Relaxed structures from a DFT study of the aqueous cleavage of the Si-Si bond of Si(OH)-Si at a corner of a ten-atom cage cut from silicon and capped with H, as on a (111) face (a cluster model of silicon) by HF2⁻; 3 further explicit waters

They can include metastable forms and fragments. Learned potentials proposed many of the starting structures.

The reactants' complex (2 F, 23 H, 4 O and 10 Si atoms, charge -1, singlet), relaxed in B3LYP-D4 in a continuum of water:
39
pbc="F F F"
O 0.756 2.334 0.889
Si 0.807 0.817 0.191
Si 3.004 0.014 0.399
Si 3.188 -2.122 -0.56
Si 2.618 -2.007 -2.833
Si 0.416 -1.23 -3.06
Si -1.043 -2.703 -1.963
Si -0.481 -2.824 0.311
Si 1.723 -3.602 0.52
Si -0.641 -0.69 1.277
Si 0.238 0.902 -2.092
F -2.425 3.532 3.024
F -4.01 2.031 2.309
O -3.416 2.039 -0.353
O 0.009 2.48 3.654
O -1.42 3.785 0.515
H -0.059 2.895 0.705
H 3.384 -0.049 1.839
H 3.949 0.947 -0.278
H 4.591 -2.607 -0.417
H 3.553 -1.091 -3.544
H 2.743 -3.357 -3.451
H 0.059 -1.151 -4.507
H -0.954 -4.056 -2.58
H -2.446 -2.225 -2.112
H -1.41 -3.761 1.007
H 1.843 -4.958 -0.087
H 2.086 -3.713 1.96
H -2.048 -0.211 1.182
H -0.291 -0.781 2.722
H -1.154 1.406 -2.257
H 1.147 1.849 -2.8
H -3.271 2.733 2.668
H -3.029 1.188 -0.61
H -3.698 1.918 0.581
H -0.885 2.849 3.483
H 0.395 2.394 2.759
H -2.076 3.198 0.07
H -1.753 3.826 1.44

The products' complex (2 F, 23 H, 4 O and 10 Si atoms, charge -1, singlet), relaxed in B3LYP-D4 in a continuum of water:
39
pbc="F F F"
O -0.157 2.704 1.075
Si 0.957 1.598 0.625
Si 1.106 1.594 -1.733
Si 2.122 -0.351 -2.587
Si 3.304 -1.47 -0.898
Si 1.822 -2.233 0.754
Si 0.217 -3.65 -0.206
Si -1.004 -2.544 -1.877
Si 0.49 -1.764 -3.509
Si -2.261 -0.782 -0.972
Si 0.749 -0.43 1.825
F -1.405 2.386 3.153
F 2.442 2.139 1.095
O 0.117 1.83 5.205
O -3.621 1.908 1.734
O -2.399 3.258 -0.491
H -0.457 2.019 4.416
H -0.245 1.768 -2.333
H 1.929 2.777 -2.113
H 3.067 0.049 -3.671
H 4.038 -2.626 -1.482
H 4.306 -0.548 -0.291
H 2.585 -3.005 1.778
H -0.702 -4.146 0.856
H 0.896 -4.83 -0.811
H -1.952 -3.509 -2.508
H -0.252 -1.029 -4.572
H 1.157 -2.935 -4.145
H -3.185 -1.277 0.081
H -1.353 0.215 -0.359
H -0.678 -0.763 2.07
H 1.4 -0.208 3.149
H -0.662 2.587 1.977
H -3.048 -0.095 -2.028
H 0.72 1.132 4.909
H -3.344 2.324 0.892
H -2.839 2.049 2.32
H -2.31 2.754 -1.314
H -1.551 3.103 -0.015

An intermediate (2 F, 23 H, 4 O and 10 Si atoms, charge -1, singlet), relaxed in B3LYP-D4 in a continuum of water:
39
pbc="F F F"
O 1.627 1.577 -1.206
Si 0.227 0.654 -0.866
Si 0.466 -1.558 -0.074
Si -1.396 -2.297 1.161
Si -3.4 -1.675 0.116
Si -3.597 0.661 0.057
Si -3.413 1.527 2.228
Si -1.278 0.992 3.031
Si -1.288 -1.336 3.296
Si 0.342 1.615 1.436
Si -1.898 1.591 -1.277
F 0.262 0.019 -2.587
F 3.137 1.535 -3.716
O 2.576 -0.797 -3.598
O 3.919 0.612 -0.038
O 4.049 -1.677 -1.522
H 1.937 1.574 -2.131
H 0.724 -2.57 -1.143
H 1.633 -1.634 0.855
H -1.355 -3.787 1.277
H -4.558 -2.263 0.849
H -3.438 -2.219 -1.273
H -4.929 1.021 -0.518
H -3.611 3.004 2.177
H -4.48 0.971 3.109
H -1.081 1.637 4.366
H -0.042 -1.802 3.972
H -2.437 -1.779 4.137
H 0.289 3.118 1.433
H 1.652 1.317 2.112
H -2.349 1.493 -2.699
H -1.861 3.052 -0.961
H 2.945 0.519 -3.704
H 3.117 -1.178 -2.851
H 1.666 -0.683 -3.233
H 3.718 0.453 0.897
H 3.092 1.012 -0.406
H 4.059 -0.876 -0.936
H 4.974 -1.823 -1.77

An intermediate (2 F, 23 H, 4 O and 10 Si atoms, charge -1, singlet), relaxed in B3LYP-D4 in a continuum of water:
39
pbc="F F F"
O 0.603 -0.195 -2.664
Si -0.483 -0.904 -1.593
Si 0.371 -2.559 -0.181
Si -0.742 -2.684 1.888
Si -3.011 -2.175 1.59
Si -3.259 0.08 1.003
Si -2.265 1.432 2.643
Si 0.024 0.943 2.675
Si 0.176 -1.244 3.497
Si 0.721 0.814 0.424
Si -2.324 0.456 -1.123
F -1.239 -1.93 -2.732
F 2.677 3.35 -2.818
O 4.05 1.565 -1.243
O 0.519 2.389 -3.255
O 3.204 -0.751 -2.436
H 1.572 -0.412 -2.556
H 0.266 -3.924 -0.794
H 1.828 -2.342 0.051
H -0.638 -4.098 2.364
H -3.759 -2.453 2.85
H -3.596 -3.046 0.53
H -4.719 0.387 0.913
H -2.506 2.862 2.287
H -2.938 1.198 3.955
H 0.704 1.87 3.638
H 1.599 -1.634 3.726
H -0.535 -1.442 4.795
H 0.737 2.269 0.004
H 2.21 0.578 0.608
H -1.95 1.894 -1.251
H -3.432 0.243 -2.111
H 1.745 2.941 -2.995
H 3.587 2.248 -1.773
H 3.512 1.477 -0.436
H 0.531 1.412 -3.024
H -0.143 2.785 -2.665
H 3.579 0.059 -2.005
H 3.325 -1.459 -1.785
